Relaxed point defects in In3GaO6 (Ia-3)

Each is one defect in a periodic cell, named by the atoms that it adds and removes. Nearby atoms may have rearranged, and its site needn't be the most stable one. Unless it was free, the lattice is the bulk crystal's, which may come from another functional.

One interstitial Ag atom (AgGa8In24O48, charge +1), loosely relaxed in r2SCAN:
81
Lattice="0 0 -9.9355 0 9.9355 0 9.9355 0 0" pbc="T T T"
Ga 4.972 0.006 -9.93
Ga 4.994 5 -9.933
In 7.415 7.053 -9.932
In 2.546 7.766 -9.863
O 3.603 1.297 -9.065
O 6.276 3.722 -9.075
O 1.313 6.197 -9.081
O 8.581 8.649 -9.06
Ag 0.972 0.967 -8.957
O 6.197 0.863 -8.627
O 0.873 3.605 -8.643
O 3.713 4.148 -8.61
O 8.646 5.83 -8.607
O 5.839 6.299 -8.647
O 4.2 8.62 -8.64
O 8.799 1.569 -8.488
O 1.461 8.794 -8.366
In 4.956 2.493 -7.815
In 9.926 7.399 -7.76
In 7.766 0.076 -7.398
In 2.125 4.957 -7.45
In 7.083 4.966 -7.443
In 2.981 9.87 -7.339
In 5 7.438 -7.072
In 9.87 2.602 -6.964
O 1.298 0.875 -6.337
O 3.692 5.829 -6.298
O 9.053 8.639 -6.26
O 6.258 9.087 -6.273
O 4.149 1.332 -6.226
O 5.829 3.645 -6.249
O 8.631 4.178 -6.233
O 0.866 6.278 -6.221
O 1.331 3.715 -5.792
O 6.302 6.251 -5.819
O 3.709 8.631 -5.762
O 8.622 1.301 -5.746
Ga 0.006 0.011 -4.969
In 2.492 2.126 -4.984
Ga 4.972 4.973 -4.968
In 2.498 7.083 -4.976
In 7.462 7.818 -4.963
Ga 5.001 0.008 -4.945
In 7.438 2.869 -4.943
Ga 0.008 4.995 -4.941
O 6.298 1.295 -4.103
O 3.645 3.693 -4.112
O 8.606 6.252 -4.107
O 1.333 8.647 -4.113
O 3.721 0.865 -3.663
O 0.863 1.314 -3.743
O 9.085 3.669 -3.684
O 4.12 6.303 -3.69
O 5.836 8.606 -3.69
O 6.25 4.12 -3.639
O 1.293 5.839 -3.643
O 8.666 9.068 -3.611
In 4.964 2.498 -2.858
In 0.009 7.415 -2.89
In 7.05 0.01 -2.527
In 2.868 4.999 -2.504
In 7.816 4.98 -2.48
In 2.182 9.926 -2.542
In 0.075 2.544 -2.176
In 4.98 7.462 -2.125
O 8.644 0.887 -1.367
O 5.827 1.334 -1.295
O 4.174 3.707 -1.309
O 1.301 4.193 -1.322
O 6.251 5.835 -1.335
O 9.066 6.33 -1.276
O 0.885 8.576 -1.295
O 3.682 9.052 -1.302
O 1.561 1.448 -1.136
O 8.638 3.683 -0.888
O 3.669 6.257 -0.855
O 6.331 8.667 -0.874
Ga 9.532 9.534 -0.416
In 2.597 2.973 -0.068
In 7.398 2.183 -0.015
Ga 0.01 4.972 -0.001

One interstitial Ag atom (AgGa8In24O48, charge +3, atomic moments summing to 1.9 μB), loosely relaxed in r2SCAN:
81
Lattice="0 0 -9.9355 0 9.9355 0 9.9355 0 0" pbc="T T T"
In 2.524 7.762 -9.918
O 3.507 1.286 -9.055
O 6.272 3.698 -9.074
O 1.311 6.196 -9.064
O 8.585 8.629 -9.068
Ag 1.177 1.163 -8.775
O 0.883 3.507 -8.655
O 5.839 6.294 -8.664
O 6.197 0.879 -8.63
O 8.96 1.396 -8.594
O 3.702 4.131 -8.628
O 8.655 5.798 -8.623
O 4.156 8.6 -8.649
O 1.364 8.947 -8.521
In 4.94 2.505 -7.799
In 9.9 7.385 -7.769
In 7.064 4.968 -7.454
In 7.76 0.021 -7.416
In 2.14 4.941 -7.436
In 3.018 9.786 -7.297
In 5.001 7.405 -7.078
In 9.79 2.638 -6.931
O 1.286 0.885 -6.435
O 5.819 3.636 -6.252
O 3.688 5.818 -6.305
O 9.056 8.626 -6.266
O 6.243 9.07 -6.29
O 4.13 1.311 -6.238
O 8.6 4.196 -6.227
O 0.866 6.272 -6.242
O 8.6 1.292 -5.792
O 1.311 3.701 -5.811
O 6.296 6.234 -5.826
O 3.717 8.598 -5.739
In 2.503 2.141 -5
Ga 4.969 4.969 -4.97
In 2.485 7.063 -4.972
In 7.441 7.798 -4.965
Ga 9.89 9.909 -4.955
In 7.407 2.862 -4.94
Ga 9.926 5.008 -4.934
Ga 5.006 9.926 -4.931
O 6.294 1.277 -4.104
O 3.635 3.689 -4.122
O 8.6 6.252 -4.107
O 1.317 8.655 -4.14
O 3.697 0.867 -3.668
O 0.876 1.313 -3.746
O 9.07 3.652 -3.699
O 4.114 6.297 -3.706
O 5.834 8.599 -3.69
O 6.234 4.114 -3.644
O 1.276 5.839 -3.645
O 8.651 9.07 -3.628
In 4.967 2.486 -2.877
In 9.93 7.426 -2.89
In 2.17 9.901 -2.554
In 2.863 5.003 -2.534
In 7.798 4.977 -2.501
In 7.048 9.931 -2.519
In 0.024 2.528 -2.181
In 4.976 7.441 -2.142
O 8.63 0.879 -1.363
O 5.799 1.317 -1.287
O 4.2 3.717 -1.341
O 1.292 4.156 -1.341
O 6.251 5.834 -1.343
O 9.068 6.314 -1.29
O 0.868 8.592 -1.303
O 3.674 9.056 -1.313
O 1.414 1.363 -0.989
O 8.628 3.676 -0.885
O 3.652 6.244 -0.869
O 6.315 8.652 -0.873
Ga 9.593 9.612 -0.335
In 2.641 3.019 -0.151
In 7.385 2.173 -0.043
Ga 5.008 5.008 -0.014
Ga 9.909 4.987 -0.05
In 7.423 7.048 -0.012
Ga 4.988 9.889 -0.032

One interstitial Ag atom (AgGa8In24O48, charge +2, atomic moments summing to 0.9 μB), loosely relaxed in r2SCAN:
81
Lattice="0 0 -9.9355 0 9.9355 0 9.9355 0 0" pbc="T T T"
In 2.483 7.804 -9.93
O 3.715 1.333 -9.181
O 8.613 8.636 -9.162
O 6.282 3.706 -9.109
O 1.298 6.244 -9.125
O 0.848 3.673 -8.694
O 8.578 5.722 -8.715
O 5.806 6.304 -8.673
O 4.118 8.611 -8.702
O 6.248 0.858 -8.635
O 9.04 1.304 -8.641
O 3.676 4.122 -8.624
O 1.258 9.072 -8.491
In 9.773 7.255 -7.962
In 5.001 2.53 -7.855
In 3.072 0.125 -7.585
In 2.119 4.985 -7.475
In 7.047 4.973 -7.472
In 7.756 9.881 -7.496
In 9.912 2.551 -7.147
In 4.94 7.443 -7.109
O 1.504 1.156 -6.548
O 8.805 8.366 -6.4
O 4.217 1.356 -6.26
O 5.824 3.653 -6.265
O 8.63 4.115 -6.314
O 3.678 5.824 -6.308
O 0.853 6.345 -6.278
O 6.188 9.074 -6.29
Ag 0.963 9.029 -6.231
O 8.644 1.255 -5.813
O 1.296 3.75 -5.832
O 6.247 6.229 -5.843
O 3.582 8.676 -5.85
Ga 4.975 0.028 -4.972
In 2.55 2.205 -5.03
In 7.417 2.882 -4.988
Ga 4.965 4.964 -4.984
Ga 9.912 4.986 -4.976
In 2.545 7.027 -4.936
In 7.353 7.756 -4.947
Ga 9.599 0.314 -4.51
O 6.318 1.294 -4.105
O 3.648 3.72 -4.119
O 8.605 6.259 -4.102
O 1.281 8.693 -4.083
O 3.672 0.9 -3.674
O 0.896 1.407 -3.668
O 9.058 3.636 -3.708
O 6.234 4.119 -3.661
O 1.28 5.856 -3.651
O 4.122 6.286 -3.687
O 5.788 8.631 -3.689
O 8.574 9.036 -3.58
In 4.969 2.516 -2.851
In 9.934 7.42 -2.812
In 7.012 0.015 -2.45
In 2.844 4.974 -2.486
In 7.785 4.967 -2.501
In 2.168 0.057 -2.443
In 9.923 2.543 -2.093
In 4.946 7.453 -2.127
O 8.645 0.881 -1.37
O 6.22 5.831 -1.356
O 5.819 1.356 -1.291
O 4.091 3.66 -1.298
O 1.272 4.12 -1.349
O 9.057 6.288 -1.296
O 0.88 8.639 -1.271
O 3.683 9.081 -1.325
O 8.583 3.691 -0.885
O 3.624 6.26 -0.872
O 6.269 8.661 -0.874
O 1.3 1.294 -0.842
Ga 9.915 4.94 -0.056
Ga 4.993 0.018 -0.049
Ga 9.887 0.022 -0.025
In 7.44 2.139 -0.011
In 2.48 2.877 -0.014
Ga 4.951 4.977 -0.024
In 7.4 7.075 -0.05

One interstitial Al atom (AlGa8In24O48, charge +3), loosely relaxed in r2SCAN:
81
Lattice="0 0 -9.9355 0 9.9355 0 9.9355 0 0" pbc="T T T"
In 2.5 7.791 -9.91
O 3.669 1.291 -9.089
O 6.257 3.716 -9.082
O 1.309 6.243 -9.087
O 8.654 8.641 -9.028
O 6.264 0.94 -8.654
O 0.83 3.667 -8.665
O 5.81 6.299 -8.652
O 4.17 8.595 -8.676
O 3.654 4.114 -8.617
O 8.595 5.756 -8.65
O 9.329 1.116 -8.494
O 1.375 9.026 -8.455
In 4.939 2.56 -7.812
In 9.847 7.222 -7.829
Al 0.326 0.016 -7.451
In 3.121 0.012 -7.445
In 7.604 0.016 -7.438
In 2.138 4.98 -7.445
In 7.021 4.979 -7.445
In 9.847 2.739 -7.057
In 4.94 7.401 -7.079
O 1.372 0.94 -6.441
O 9.336 8.853 -6.4
O 3.654 5.847 -6.274
O 4.17 1.364 -6.213
O 5.808 3.66 -6.237
O 8.595 4.206 -6.239
O 0.828 6.291 -6.223
O 6.265 9.017 -6.23
O 8.649 1.324 -5.86
O 1.311 3.717 -5.802
O 6.255 6.241 -5.807
O 3.669 8.669 -5.8
In 2.501 2.168 -4.981
In 2.462 7.125 -4.951
Ga 4.946 0.017 -4.899
In 7.413 2.87 -4.949
Ga 4.93 4.979 -4.94
Ga 9.927 5.003 -4.911
In 7.329 7.758 -4.852
Ga 9.84 0.056 -4.74
O 6.291 1.285 -4.1
O 3.622 3.715 -4.104
O 8.595 6.285 -4.093
O 1.278 8.692 -4.071
O 0.855 1.359 -3.716
O 9.05 3.667 -3.682
O 4.077 6.315 -3.679
O 3.662 0.892 -3.645
O 6.223 4.121 -3.632
O 1.267 5.853 -3.629
O 5.772 8.627 -3.647
O 8.586 9.062 -3.645
In 4.938 2.521 -2.851
In 0.002 7.426 -2.817
In 2.145 0.011 -2.478
In 7.027 0.012 -2.477
In 2.829 4.979 -2.477
In 7.777 4.978 -2.475
In 0.003 2.53 -2.14
In 4.938 7.439 -2.1
O 8.587 0.896 -1.313
O 5.776 1.332 -1.304
O 4.077 3.645 -1.274
O 1.267 4.102 -1.325
O 6.224 5.837 -1.321
O 9.051 6.291 -1.272
O 3.662 9.069 -1.307
O 0.854 8.598 -1.243
O 1.278 1.264 -0.886
O 8.597 3.67 -0.861
O 3.622 6.245 -0.85
O 6.293 8.674 -0.852
Ga 9.838 9.9 -0.221
Ga 4.948 0.009 -0.052
In 7.336 2.197 -0.094
In 2.462 2.833 -0.004
Ga 4.931 4.981 -0.013
Ga 9.927 4.953 -0.042
In 7.416 7.091 -0.004

One interstitial Cl atom (ClGa8In24O48, charge -1), loosely relaxed in r2SCAN:
81
Lattice="0 0 -9.9355 0 9.9355 0 9.9355 0 0" pbc="T T T"
Ga 0.035 0.036 -9.905
O 3.843 1.268 -9.322
O 6.284 3.67 -9.112
O 1.29 6.342 -9.124
O 8.634 8.694 -9.088
O 3.676 4.321 -8.841
O 6.34 0.816 -8.651
O 0.618 3.844 -8.673
O 5.823 6.313 -8.705
O 4.112 8.596 -8.668
O 9.116 1.348 -8.624
O 8.593 5.919 -8.601
O 1.316 9.12 -8.595
In 5.017 2.392 -7.883
In 0.001 7.488 -7.822
Cl 2.466 2.468 -7.473
In 2.057 5.017 -7.549
In 7.04 4.954 -7.506
In 2.885 9.858 -7.39
In 7.837 9.924 -7.433
In 9.858 2.551 -7.056
In 4.94 7.391 -7.116
O 4.32 1.101 -6.264
O 5.761 3.596 -6.315
O 8.537 4.128 -6.287
O 3.627 5.76 -6.345
O 0.831 6.284 -6.27
O 6.284 8.961 -6.337
O 9.053 8.565 -6.235
O 1.268 0.618 -6.098
O 6.244 6.186 -5.852
O 8.597 1.272 -5.827
O 3.653 8.537 -5.813
O 1.101 3.676 -5.618
In 7.392 2.825 -4.998
Ga 4.909 4.908 -5.032
In 2.437 7.04 -4.986
In 7.444 7.741 -5.002
Ga 5.016 9.852 -4.988
In 2.393 2.057 -4.925
Ga 9.854 4.953 -4.923
Ga 9.926 9.859 -4.917
O 3.597 3.625 -4.18
O 6.313 1.235 -4.119
O 8.581 6.225 -4.085
O 1.339 8.592 -4.025
O 4.091 6.243 -3.755
O 3.671 0.829 -3.657
O 8.964 3.604 -3.656
O 6.188 4.09 -3.697
O 5.856 8.579 -3.716
O 0.818 1.291 -3.599
O 1.237 5.823 -3.628
O 8.655 9.023 -3.643
In 4.956 2.436 -2.903
In 0.006 7.433 -2.803
In 2.117 0 -2.454
In 7.138 0.005 -2.509
In 2.826 4.943 -2.55
In 7.742 4.938 -2.496
In 4.938 7.444 -2.2
In 9.924 2.508 -2.102
O 4.127 3.653 -1.405
O 6.225 5.855 -1.361
O 3.705 9.054 -1.377
O 8.691 0.854 -1.307
O 5.915 1.339 -1.349
O 1.272 4.115 -1.345
O 9.022 6.299 -1.286
O 0.853 8.634 -1.248
O 3.604 6.284 -0.978
O 8.564 3.707 -0.887
O 6.297 8.655 -0.92
O 1.346 1.318 -0.822
In 2.551 2.886 -0.082
Ga 4.953 5.017 -0.088
Ga 5.023 9.926 -0.083
In 7.487 2.118 -0.006
Ga 9.86 5.025 -0.015
In 7.432 7.139 0
In 2.507 7.839 -0.018

One interstitial Cl atom (ClGa8In24O48, charge +1), loosely relaxed in r2SCAN:
81
Lattice="0 0 -9.9355 0 9.9355 0 9.9355 0 0" pbc="T T T"
In 2.499 2.863 -9.908
Ga 4.958 4.975 -9.924
Ga 9.928 4.998 -9.893
In 7.429 7.094 -9.926
In 2.506 7.798 -9.93
O 3.655 1.285 -9.09
O 6.281 3.686 -9.065
O 1.346 6.234 -9.064
O 8.627 8.639 -9.109
O 6.222 0.851 -8.653
O 9.071 1.289 -8.687
O 4.134 8.601 -8.676
O 0.85 3.648 -8.641
O 3.681 4.114 -8.597
O 8.647 5.835 -8.592
O 5.826 6.292 -8.648
O 1.29 9.049 -8.613
In 0.015 7.41 -7.871
In 4.976 2.487 -7.828
In 7.738 9.871 -7.552
In 7.08 4.977 -7.453
In 2.893 9.917 -7.503
In 2.116 4.961 -7.433
In 9.881 2.497 -7.14
In 4.958 7.441 -7.097
O 1.31 0.76 -6.318
O 4.136 1.307 -6.275
O 5.751 3.7 -6.263
O 3.678 5.824 -6.295
O 9.015 8.542 -6.335
O 6.248 9.038 -6.298
O 8.644 4.149 -6.247
O 0.868 6.324 -6.225
O 8.236 1.442 -6.109
O 1.298 3.652 -5.846
O 6.269 6.239 -5.82
O 3.635 8.648 -5.838
Ga 0.229 9.414 -5.2
Ga 4.985 -0.001 -4.976
In 2.571 2.152 -5.047
In 7.309 2.997 -4.97
Ga 4.933 4.993 -4.961
In 2.537 7.051 -4.952
Ga 9.92 4.982 -4.934
In 7.401 7.766 -4.936
Cl 9.499 1.452 -4.55
O 6.292 1.314 -4.106
O 3.639 3.703 -4.105
O 8.609 6.24 -4.095
O 1.424 8.637 -4.036
O 3.671 0.864 -3.667
O 4.114 6.298 -3.67
O 5.815 8.638 -3.688
O 9.052 3.739 -3.577
O 6.192 4.161 -3.605
O 1.294 5.833 -3.633
O 8.674 8.913 -3.646
O 1.058 1.613 -3.488
In 4.952 2.479 -2.828
In 0.008 7.404 -2.782
In 7.139 0.005 -2.523
In 2.85 4.968 -2.465
In 2.174 0.039 -2.407
In 7.78 5.004 -2.445
In 4.979 7.465 -2.119
In 9.926 2.614 -1.935
O 8.68 0.892 -1.355
O 5.846 1.318 -1.307
O 4.101 3.644 -1.27
O 1.293 4.172 -1.251
O 6.234 5.842 -1.304
O 0.893 8.627 -1.284
O 3.711 9.077 -1.314
O 9.069 6.299 -1.236
O 3.651 6.255 -0.864
O 6.32 8.664 -0.885
O 1.33 1.296 -0.81
O 8.571 3.739 -0.766
Ga 4.985 0.002 -0.032
In 7.426 2.118 -0.01
Ga 0.011 9.931 -0.004

One interstitial Cl atom (ClGa8In24O48, charge +3), loosely relaxed in r2SCAN:
81
Lattice="0 0 -9.9355 0 9.9355 0 9.9355 0 0" pbc="T T T"
In 2.564 2.867 -9.915
Ga 4.974 4.994 -9.934
Ga 0.02 5.052 -9.899
In 7.428 7.095 -9.919
In 2.529 7.813 -9.921
Ga 0.012 9.859 -9.906
O 3.647 1.27 -9.071
O 6.31 3.687 -9.075
O 1.352 6.262 -9.081
O 8.62 8.638 -9.087
O 9.074 1.32 -8.687
O 0.865 3.644 -8.679
O 4.107 8.609 -8.651
O 6.228 0.836 -8.633
O 3.718 4.133 -8.624
O 8.673 5.813 -8.584
O 5.851 6.292 -8.645
O 1.281 9.08 -8.563
In 4.975 2.481 -7.885
In 0.013 7.434 -7.882
In 2.181 5.004 -7.494
In 7.107 4.965 -7.457
In 7.752 9.884 -7.515
In 2.848 9.927 -7.448
In 9.909 2.504 -7.152
In 4.975 7.451 -7.108
O 4.151 1.304 -6.315
O 5.744 3.685 -6.316
O 3.703 5.864 -6.295
O 0.935 6.397 -6.284
O 8.977 8.462 -6.319
O 6.246 9.029 -6.286
O 8.674 4.088 -6.151
O 1.224 0.836 -6.098
O 8.477 1.279 -5.958
O 1.374 3.726 -5.902
O 6.304 6.207 -5.824
O 3.639 8.68 -5.826
Ga 0.08 5.151 -5.152
Ga 9.933 9.52 -5.157
In 2.729 2.259 -5.121
In 7.195 2.773 -5.134
Ga 4.973 5.026 -4.965
Ga 4.973 9.881 -4.957
In 2.557 7.121 -4.941
In 7.393 7.723 -4.929
Cl 9.884 1.913 -4.325
O 6.234 1.223 -4.12
O 3.75 3.747 -4.11
O 8.66 6.088 -4.079
O 1.338 8.719 -4.057
O 3.647 0.882 -3.686
O 6.332 4.07 -3.657
O 1.299 5.824 -3.689
O 4.121 6.315 -3.673
O 5.845 8.583 -3.672
O 8.675 8.971 -3.701
O 8.828 2.773 -3.489
O 1.251 2.088 -3.38
In 4.985 2.472 -2.82
In 0.031 7.406 -2.796
In 2.854 4.97 -2.483
In 7.124 9.917 -2.5
In 2.21 0.008 -2.434
In 7.748 4.991 -2.439
In 4.977 7.455 -2.101
In 0.023 2.504 -1.56
O 8.696 0.795 -1.298
O 5.853 1.305 -1.302
O 4.109 3.643 -1.295
O 1.28 4.183 -1.258
O 6.226 5.84 -1.31
O 9.054 6.303 -1.263
O 0.914 8.599 -1.28
O 3.73 9.073 -1.314
O 3.642 6.244 -0.864
O 6.322 8.661 -0.867
O 1.422 1.201 -0.772
O 8.512 3.766 -0.832
In 7.393 2.093 -0.004
Ga 4.984 9.907 -0.004

One interstitial Cl atom (ClGa8In24O48, atomic moments summing to 0.9 μB), loosely relaxed in r2SCAN:
81
Lattice="0 0 -9.9355 0 9.9355 0 9.9355 0 0" pbc="T T T"
In 2.477 2.854 -9.898
Ga 9.926 4.987 -9.884
O 3.645 1.278 -9.09
O 6.283 3.671 -9.081
O 8.619 8.617 -9.104
O 1.337 6.235 -9.049
O 6.205 0.83 -8.695
O 9.097 1.275 -8.73
O 5.818 6.277 -8.659
O 4.112 8.596 -8.68
O 0.83 3.645 -8.616
O 3.677 4.107 -8.604
O 8.64 5.833 -8.589
O 1.281 9.026 -8.595
In 4.988 2.473 -7.835
In 0.008 7.411 -7.842
In 7.726 9.867 -7.58
In 7.078 4.96 -7.453
In 2.856 9.925 -7.495
In 2.106 4.95 -7.423
In 9.851 2.484 -7.114
In 4.941 7.431 -7.11
O 8.054 1.587 -6.389
O 1.266 0.782 -6.284
O 4.126 1.305 -6.299
O 5.756 3.697 -6.274
O 3.67 5.826 -6.299
O 9.014 8.577 -6.312
O 6.238 9.02 -6.314
O 8.655 4.201 -6.232
O 0.871 6.335 -6.213
O 3.623 8.642 -5.863
O 1.298 3.656 -5.849
O 6.261 6.235 -5.832
Ga 0.185 9.477 -5.159
In 2.572 2.149 -5.051
In 7.35 2.968 -4.98
Ga 4.944 4.982 -4.973
In 2.529 7.076 -4.951
Ga 4.998 9.918 -4.99
Ga 9.918 4.991 -4.929
In 7.398 7.751 -4.939
Cl 9.414 1.418 -4.323
O 6.32 1.289 -4.124
O 3.682 3.708 -4.142
O 8.613 6.245 -4.1
O 1.408 8.681 -4.031
O 3.763 0.789 -3.711
O 4.104 6.293 -3.678
O 5.818 8.606 -3.698
O 9.075 3.781 -3.566
O 6.218 4.142 -3.623
O 1.301 5.847 -3.628
O 8.635 8.859 -3.604
O 1.536 1.945 -3.236
In 4.959 2.456 -2.867
In 0.01 7.405 -2.777
In 2.839 4.924 -2.489
In 7.787 4.999 -2.454
In 7.13 9.929 -2.528
In 2.194 0.094 -2.407
In 4.967 7.454 -2.129
In 0.009 2.599 -1.956
O 8.669 0.87 -1.361
O 5.836 1.313 -1.321
O 4.091 3.619 -1.29
O 6.228 5.825 -1.314
O 0.902 8.631 -1.289
O 3.703 9.075 -1.319
O 1.292 4.194 -1.216
O 9.065 6.297 -1.229
O 3.642 6.242 -0.874
O 6.303 8.647 -0.888
O 8.582 3.724 -0.774
O 1.302 1.269 -0.725
In 7.444 2.101 -0.022
Ga 4.946 4.953 -0.004
In 7.422 7.082 0.001
In 2.492 7.79 0
Ga 0.008 9.925 0.001
Ga 4.971 9.931 -0.041

One interstitial Cl atom (ClGa8In24O48, charge +2, atomic moments summing to 0.9 μB), loosely relaxed in r2SCAN:
81
Lattice="0 0 -9.9355 0 9.9355 0 9.9355 0 0" pbc="T T T"
In 2.506 2.861 -9.903
Ga 4.949 4.976 -9.923
Ga 9.934 5.001 -9.893
In 7.426 7.103 -9.93
In 2.51 7.802 -9.922
Ga 0.012 9.925 -9.928
O 3.651 1.283 -9.083
O 6.282 3.686 -9.069
O 1.344 6.238 -9.071
O 8.621 8.644 -9.102
O 9.063 1.298 -8.684
O 5.827 6.296 -8.652
O 4.128 8.606 -8.672
O 6.219 0.852 -8.646
O 0.847 3.652 -8.648
O 3.683 4.118 -8.601
O 8.65 5.836 -8.601
O 1.287 9.05 -8.606
In 0.014 7.415 -7.877
In 4.966 2.489 -7.835
In 7.08 4.98 -7.471
In 2.886 9.925 -7.496
In 7.741 9.878 -7.547
In 2.126 4.97 -7.447
In 9.884 2.503 -7.148
In 4.955 7.448 -7.101
O 1.301 0.762 -6.301
O 4.136 1.319 -6.27
O 5.74 3.714 -6.275
O 8.642 4.156 -6.251
O 3.683 5.83 -6.295
O 9.019 8.54 -6.321
O 6.253 9.044 -6.296
O 0.875 6.333 -6.234
O 8.263 1.437 -6.077
O 1.309 3.647 -5.864
O 6.279 6.238 -5.823
O 3.643 8.658 -5.836
Ga 0.261 9.41 -5.236
Ga 4.979 0.001 -4.971
In 2.578 2.156 -5.045
In 7.272 2.988 -5.009
Ga 0.028 4.998 -4.996
Ga 4.925 4.998 -4.958
In 2.549 7.065 -4.956
In 7.384 7.76 -4.945
Cl 9.487 1.46 -4.49
O 6.292 1.308 -4.102
O 3.645 3.707 -4.106
O 8.606 6.211 -4.069
O 1.414 8.644 -4.037
O 3.668 0.866 -3.661
O 1.292 5.831 -3.65
O 4.113 6.302 -3.671
O 5.826 8.633 -3.688
O 9.074 3.763 -3.628
O 6.21 4.154 -3.611
O 8.675 8.867 -3.649
O 1.051 1.634 -3.464
In 4.951 2.478 -2.826
In 0.045 7.383 -2.758
In 2.849 4.966 -2.469
In 7.121 9.934 -2.51
In 2.177 0.038 -2.399
In 7.756 4.979 -2.415
In 4.974 7.467 -2.118
In 0 2.6 -1.895
O 8.678 0.877 -1.363
O 5.839 1.318 -1.301
O 4.096 3.643 -1.273
O 1.287 4.17 -1.258
O 6.225 5.843 -1.303
O 0.893 8.625 -1.279
O 3.714 9.075 -1.313
O 9.061 6.284 -1.242
O 3.646 6.252 -0.866
O 6.313 8.665 -0.882
O 1.333 1.285 -0.792
O 8.558 3.731 -0.791
Ga 4.98 0 -0.025
In 7.414 2.111 -0.012

One interstitial Cu atom (CuGa8In24O48, charge +1), loosely relaxed in r2SCAN:
81
Lattice="0 0 -9.9355 0 9.9355 0 9.9355 0 0" pbc="T T T"
In 2.516 7.789 -9.901
O 3.607 1.289 -9.069
O 6.283 3.702 -9.081
O 1.316 6.23 -9.077
O 8.571 8.627 -9.084
Cu 0.989 0.995 -8.948
O 0.872 3.608 -8.652
O 5.831 6.291 -8.657
O 6.229 0.864 -8.625
O 8.969 1.421 -8.59
O 3.704 4.134 -8.615
O 8.651 5.823 -8.615
O 4.146 8.613 -8.646
O 1.348 8.971 -8.524
In 4.961 2.49 -7.816
In 9.931 7.422 -7.788
In 2.125 4.961 -7.451
In 7.084 4.964 -7.453
In 7.791 0.041 -7.424
In 2.935 9.884 -7.372
In 4.984 7.435 -7.085
In 9.884 2.569 -7.003
O 1.288 0.871 -6.333
O 5.827 3.642 -6.254
O 8.636 4.147 -6.26
O 3.686 5.826 -6.299
O 9.061 8.625 -6.269
O 6.252 9.078 -6.292
O 4.132 1.327 -6.238
O 0.862 6.285 -6.24
O 8.615 1.294 -5.79
O 1.326 3.704 -5.807
O 6.293 6.244 -5.832
O 3.681 8.637 -5.794
Ga 4.988 0.002 -4.961
Ga 9.934 0 -4.971
In 2.49 2.125 -4.98
In 7.435 2.855 -4.957
Ga 0 4.982 -4.955
Ga 4.965 4.965 -4.974
In 2.489 7.084 -4.976
In 7.451 7.809 -4.977
O 6.29 1.284 -4.11
O 3.642 3.686 -4.114
O 8.599 6.242 -4.118
O 1.325 8.65 -4.118
O 3.702 0.86 -3.657
O 0.865 1.317 -3.711
O 9.077 3.65 -3.689
O 1.283 5.83 -3.651
O 4.108 6.294 -3.696
O 5.824 8.599 -3.699
O 6.244 4.108 -3.647
O 8.653 9.067 -3.64
In 4.964 2.488 -2.857
In 9.93 7.416 -2.895
In 2.855 4.986 -2.506
In 7.808 4.965 -2.49
In 2.153 9.93 -2.52
In 7.046 9.93 -2.524
In 0.039 2.516 -2.151
In 4.964 7.451 -2.134
O 8.627 0.858 -1.371
O 5.825 1.326 -1.29
O 4.146 3.681 -1.305
O 1.293 4.149 -1.328
O 6.242 5.824 -1.343
O 9.066 6.301 -1.289
O 0.86 8.568 -1.316
O 3.672 9.062 -1.315
O 1.419 1.348 -0.971
O 8.626 3.673 -0.879
O 3.65 6.252 -0.863
O 6.299 8.652 -0.874
Ga 9.624 9.621 -0.321
In 2.568 2.936 -0.057
In 7.422 2.154 -0.009
Ga 0.002 4.97 -0.008
Ga 4.982 4.988 -0.005
In 7.417 7.046 -0.011
Ga 4.968 9.934 -0.004

One interstitial Cu atom (CuGa8In24O48, charge +3, atomic moments summing to 1.9 μB), loosely relaxed in r2SCAN:
81
Lattice="0 0 -9.9355 0 9.9355 0 9.9355 0 0" pbc="T T T"
O 6.281 3.684 -9.072
O 1.313 6.22 -9.064
O 8.586 8.612 -9.084
O 3.417 1.306 -8.997
Cu 1.206 1.204 -8.732
O 9.145 1.288 -8.65
O 5.846 6.296 -8.666
O 4.123 8.606 -8.653
O 1.291 9.145 -8.652
O 6.219 0.878 -8.628
O 0.939 3.424 -8.636
O 3.711 4.144 -8.628
O 8.668 5.782 -8.626
In 4.938 2.507 -7.796
In 9.903 7.401 -7.791
In 7.069 4.966 -7.456
In 7.79 0.002 -7.441
In 2.143 4.94 -7.435
In 3.003 9.81 -7.312
In 4.999 7.41 -7.085
In 9.81 2.632 -6.942
O 1.309 0.951 -6.536
O 5.823 3.636 -6.25
O 3.691 5.821 -6.304
O 0.868 6.282 -6.258
O 9.078 8.628 -6.272
O 6.254 9.068 -6.302
O 4.145 1.312 -6.227
O 8.608 4.179 -6.233
O 8.609 1.288 -5.818
O 1.311 3.714 -5.795
O 6.296 6.233 -5.831
O 3.706 8.608 -5.763
In 2.506 2.145 -5.003
Ga 4.969 4.969 -4.97
In 2.484 7.069 -4.977
In 7.439 7.796 -4.973
In 7.411 2.855 -4.941
Ga 9.929 5.004 -4.932
Ga 5.008 9.928 -4.937
Ga 9.88 9.907 -4.95
O 1.313 8.669 -4.161
O 6.295 1.274 -4.096
O 3.637 3.69 -4.119
O 8.599 6.247 -4.114
O 3.683 0.868 -3.659
O 0.878 1.313 -3.723
O 9.068 3.64 -3.686
O 4.107 6.297 -3.707
O 5.827 8.598 -3.694
O 6.234 4.109 -3.644
O 1.275 5.846 -3.645
O 8.641 9.068 -3.642
In 4.965 2.484 -2.872
In 9.921 7.431 -2.894
In 2.856 4.998 -2.53
In 7.796 4.968 -2.501
In 2.151 9.902 -2.541
In 7.046 9.921 -2.51
In 0.002 2.501 -2.151
In 4.97 7.438 -2.145
O 8.611 0.86 -1.359
O 5.782 1.314 -1.273
O 4.178 3.705 -1.331
O 1.288 4.121 -1.335
O 6.247 5.826 -1.342
O 9.068 6.297 -1.299
O 0.859 8.584 -1.33
O 3.67 9.077 -1.314
O 8.628 3.669 -0.862
O 3.641 6.253 -0.872
O 6.298 8.642 -0.873
O 1.285 1.288 -0.79
Ga 9.688 9.689 -0.255
In 2.627 3 -0.129
Ga 9.907 4.988 -0.056
In 7.4 2.152 -0.039
Ga 5.003 5.007 -0.012
In 7.432 7.046 -0.02
In 2.501 7.789 -0.004
Ga 4.99 9.881 -0.034
